Relaxed point defects in Cs2PbO2 (P-1)

Each is one defect in a periodic cell, named by the atoms that it adds and removes. Nearby atoms may have rearranged, and its site needn't be the most stable one. Unless it was free, the lattice is the bulk crystal's, which may come from another functional.

Au in place of one Pb atom (AuCs24O24Pb11, charge +1), relaxed in r2SCAN+rVV10:
60
Lattice="-0.2666 -6.2566 10.1535 -0.2585 7.7542 10.0654 -11.6926 6.9849 -0.0667" pbc="T T T"
Cs -10.794 7.471 1.736
O -8.478 6.668 3.543
O -1.271 0.2 3.835
Pb -6.829 5.971 4.694
Pb -2.864 -1.031 4.817
Cs -4.955 2.127 5.009
Cs -10.814 5.583 5.021
Cs -3.061 5.614 5.025
Pb -1.2 1.823 5.357
O -6.826 7.612 6.214
O -2.816 0.615 6.323
O -11.222 8.081 6.404
O -7.412 1.144 6.515
Cs -6.962 3.603 8.026
Cs -9.008 7.363 8.117
Cs -10.959 10.703 8.143
Cs -5.086 0.191 8.327
Cs -9.138 0.069 8.725
Cs -1.322 0.137 8.711
Pb -11.154 3.592 8.668
Cs -5.221 7.142 8.656
Pb -3.17 3.743 8.817
Pb -7.063 10.75 8.778
O -0.966 -4.34 9.814
O -4.785 2.774 9.797
O -8.636 9.735 9.776
O -1.469 2.921 9.994
O -9.454 3.031 10.034
O -5.369 9.953 9.97
O -6.853 -1.456 10.222
O -10.776 5.286 10.154
O -2.951 5.515 10.199
O -11.365 12.708 10.286
O -3.547 -1.296 10.405
Au -8.859 4.882 10.527
O -7.265 5.837 10.81
Pb -5.149 -2.253 11.415
Pb -1.235 4.714 11.366
Cs -7.019 1.417 11.484
Cs -10.84 8.265 11.463
Cs -3.122 8.323 11.463
Cs -3.206 1.244 11.894
Cs -9.064 11.783 11.934
Cs -7.071 8.413 11.984
Cs -1.264 -2.259 12.068
Cs -5.009 4.726 12.122
O -0.918 0.379 13.759
O -4.797 7.405 13.764
O -5.492 0.95 13.902
O -9.357 7.936 13.923
Cs -9.19 2.936 14.92
Pb -10.967 6.698 14.864
Cs -1.431 2.869 15.114
Cs -7.177 6.392 15.188
Pb -5.447 2.562 15.441
Pb -9.34 9.568 15.42
O -10.944 8.334 16.384
O -3.812 1.816 16.578
Cs -3.513 4.437 18.273
Cs -1.539 0.879 18.387

Au in place of one Pb atom (AuCs24O24Pb11, charge -1), loosely relaxed in r2SCAN+rVV10:
60
Lattice="-0.2666 -6.2566 10.1535 -0.2585 7.7542 10.0654 -11.6926 6.9849 -0.0667" pbc="T T T"
Cs -10.776 7.494 1.782
O -8.491 6.562 3.369
O -1.272 0.238 3.813
Pb -6.646 6.168 4.402
Pb -2.845 -1.007 4.766
Cs -5.005 2.17 4.966
Cs -2.792 5.59 5.19
Cs -10.551 5.678 5.158
Pb -1.207 1.83 5.365
O -2.874 0.631 6.28
O -7.429 6.554 6.35
O -7.338 1.021 6.416
O -11.311 8.103 6.492
Cs -7.155 3.862 8.108
Cs -10.952 10.685 8.137
Cs -5.132 0.283 8.286
Cs -5.313 7.237 8.338
Cs -9.161 7.226 8.419
Cs -9.131 0.131 8.677
Pb -7.086 10.772 8.707
Cs -1.397 0.161 8.752
Pb -11.053 3.769 8.831
Pb -3.181 3.771 8.818
O -4.759 2.784 9.808
O -8.633 9.791 9.756
O -5.366 9.962 9.84
O -0.94 -4.201 9.9
O -1.507 2.942 10.045
O -9.343 2.956 9.974
O -6.866 -1.461 10.147
O -10.856 5.526 10.243
O -2.968 5.562 10.16
O -11.366 12.678 10.306
O -3.619 -1.196 10.426
O -7.541 5.676 10.472
Pb -5.183 -2.283 11.349
Cs -7.085 1.463 11.328
Pb -9.151 4.698 11.428
Pb -1.283 4.763 11.382
Cs -3.159 8.309 11.371
Cs -10.925 8.367 11.477
Cs -7.08 8.229 11.782
Cs -9.05 11.784 11.919
Cs -3.307 1.316 11.969
Cs -1.364 -2.255 12.055
Cs -5.193 4.712 12.073
O -4.79 7.427 13.705
O -0.884 0.374 13.76
O -9.281 7.836 13.838
O -6.238 2.107 13.928
Pb -10.902 6.649 14.815
Cs -1.256 2.986 15.083
Cs -7.086 6.279 15.11
Cs -8.824 2.767 15.22
Au -4.789 2.22 15.317
Pb -9.223 9.496 15.328
O -10.846 8.314 16.293
O -3.361 1.955 16.698
Cs -3.469 4.491 18.191
Cs -1.38 1.028 18.482

Au in place of one Pb atom (AuCs24O24Pb11, atomic moments summing to 0.9 μB), loosely relaxed in r2SCAN+rVV10:
60
Lattice="-0.2666 -6.2566 10.1535 -0.2585 7.7542 10.0654 -11.6926 6.9849 -0.0667" pbc="T T T"
Cs -10.783 7.501 1.755
O -8.517 6.581 3.384
O -1.267 0.202 3.819
Pb -6.705 6.179 4.392
Pb -2.854 -1.026 4.785
Cs -4.999 2.154 4.966
Cs -10.644 5.655 5.136
Cs -8.679 9.045 5.068
Cs -2.775 5.551 5.165
Pb -1.206 1.824 5.336
O -2.851 0.628 6.282
O -7.333 1.025 6.409
O -7.36 6.481 6.37
O -11.275 8.119 6.441
Cs -7.146 3.826 8.095
Cs -3.179 -3.242 8.211
Cs -10.968 10.677 8.156
Cs -5.116 0.279 8.263
Cs -9.153 7.209 8.409
Cs -5.321 7.204 8.462
Cs -9.123 0.126 8.66
Cs -1.37 0.17 8.735
Pb -7.063 10.758 8.719
Pb -11.02 3.762 8.821
Pb -3.196 3.763 8.813
O -8.625 9.787 9.747
O -4.765 2.773 9.821
O -0.908 -4.215 9.885
O -5.362 9.986 9.922
O -1.523 2.943 10.042
O -9.314 2.952 9.974
O -6.868 -1.449 10.136
O -2.988 5.569 10.142
O -10.823 5.523 10.233
O -11.385 12.694 10.289
O -3.61 -1.198 10.424
O -7.516 5.694 10.442
Cs -7.072 1.482 11.27
Pb -5.197 -2.229 11.366
Pb -9.114 4.706 11.412
Pb -1.299 4.775 11.363
Cs -3.146 8.319 11.404
Cs -10.926 8.352 11.476
Cs -7.095 8.241 11.815
Cs -3.275 1.324 11.938
Cs -9.086 11.785 11.871
Cs -1.331 -2.252 12.033
Cs -5.184 4.754 12.046
O -4.789 7.418 13.72
O -0.899 0.365 13.784
O -9.298 7.832 13.84
O -6.222 2.065 13.981
Pb -10.904 6.652 14.836
Cs -1.219 2.986 15.054
Cs -7.098 6.282 15.121
Pb -9.216 9.5 15.32
Au -4.833 2.24 15.36
O -10.851 8.335 16.292
O -3.422 2.023 16.687
Cs -1.38 1.019 18.484

Au in place of one Pb atom (AuCs24O24Pb11, charge +3), loosely relaxed in r2SCAN+rVV10:
60
Lattice="-0.2666 -6.2566 10.1535 -0.2585 7.7542 10.0654 -11.6926 6.9849 -0.0667" pbc="T T T"
Cs -10.713 7.528 1.671
O -8.233 6.526 3.578
O -1.238 -0.014 3.798
Pb -6.629 5.763 4.586
Pb -2.878 -1.173 4.798
Cs -4.966 2.009 4.95
Cs -2.796 5.421 4.977
Cs -10.797 5.531 4.997
Pb -1.196 1.699 5.211
O -2.797 0.526 6.24
O -11.204 8.047 6.291
O -7.345 1.049 6.416
O -6.906 9.564 7.198
Cs -11.012 10.631 8.042
Cs -6.995 3.593 8.101
Cs -9.027 7.1 8.137
Cs -5.013 0.22 8.222
Cs -3.123 -3.268 8.308
Cs -9.084 0.122 8.596
Cs -1.231 0.136 8.626
Pb -10.868 3.675 8.706
Cs -5.246 7.021 8.725
Pb -3.194 3.708 8.761
Pb -7.053 10.441 9.187
O -0.775 -4.285 9.776
O -4.731 2.693 9.801
O -8.79 9.597 9.777
O -9.179 2.896 9.943
O -1.477 2.96 9.941
O -6.806 -1.597 9.956
O -10.648 5.516 10.038
O -3 5.56 10.085
O -7.362 5.738 10.187
O -5.287 9.865 10.152
O -11.404 12.753 10.22
O -3.55 -1.341 10.457
Pb -8.941 4.744 11.226
Pb -1.302 4.76 11.293
Cs -6.943 1.417 11.396
Pb -5.129 -2.173 11.472
Cs -10.908 8.26 11.469
Cs -3.042 8.28 11.529
Cs -3.113 1.282 11.849
Cs -1.099 -2.242 11.941
Cs -9.236 11.815 11.862
Cs -5.111 4.701 12.03
Cs -7.106 8.032 12.062
O -4.786 7.272 13.715
O -0.911 0.362 13.807
O -5.305 0.825 13.947
O -9.328 7.791 13.891
Pb -10.933 6.668 14.903
Cs -9.201 2.913 14.974
Cs -1.319 2.873 15.028
Au -5.574 2.259 15.306
Cs -7.126 6.203 15.328
Pb -9.224 9.507 15.304
O -10.909 8.407 16.302
O -5.894 3.709 16.671
Cs -1.382 0.938 18.47

Au in place of one Pb atom (AuCs24O24Pb11, charge +2, atomic moments summing to 0.8 μB), loosely relaxed in r2SCAN+rVV10:
60
Lattice="-0.2666 -6.2566 10.1535 -0.2585 7.7542 10.0654 -11.6926 6.9849 -0.0667" pbc="T T T"
Cs -10.714 7.515 1.679
O -8.241 6.493 3.616
O -1.218 0.021 3.787
Pb -6.599 5.622 4.478
Pb -2.828 -1.187 4.778
Cs -4.956 1.95 5.015
Cs -10.757 5.58 5.045
Pb -1.195 1.695 5.247
O -2.781 0.48 6.258
O -11.204 8.07 6.328
O -7.32 0.954 6.469
O -6.866 9.244 7.133
Cs -7.018 3.627 8.11
Cs -10.961 10.666 8.074
Cs -9.015 7.233 8.212
Cs -3.22 -3.272 8.338
Cs -5.05 0.196 8.323
Cs -9.083 0.127 8.668
Cs -1.258 0.159 8.651
Pb -10.9 3.705 8.708
Pb -3.195 3.765 8.728
Cs -5.291 7.179 8.686
Pb -7.146 10.727 8.994
O -0.794 -4.269 9.786
O -4.727 2.738 9.767
O -9.207 2.93 9.932
O -1.475 2.992 9.894
O -8.729 9.678 9.871
O -10.682 5.532 10.049
O -2.992 5.584 10.077
O -5.418 9.98 10.101
O -7.381 5.748 10.176
O -11.423 12.784 10.204
O -6.863 -1.397 10.356
O -3.576 -1.346 10.502
Pb -8.96 4.766 11.226
Pb -1.298 4.769 11.276
Cs -6.959 1.447 11.43
Pb -5.181 -2.229 11.526
Cs -10.881 8.276 11.467
Cs -3.079 8.323 11.506
Cs -3.122 1.281 11.811
Cs -1.142 -2.245 11.916
Cs -9.242 11.773 11.885
Cs -5.115 4.74 11.975
Cs -7.094 8.148 11.985
O -4.748 7.256 13.707
O -0.882 0.366 13.804
O -5.273 0.677 13.812
O -9.288 7.779 13.888
Pb -10.902 6.648 14.883
Cs -3.07 -0.884 15.026
Cs -9.127 2.863 14.992
Cs -1.257 2.865 15.017
Au -5.525 2.071 15.211
Cs -7.051 6.129 15.299
Pb -9.168 9.455 15.343
O -10.877 8.368 16.304
O -5.9 3.438 16.627
Cs -1.413 0.967 18.433
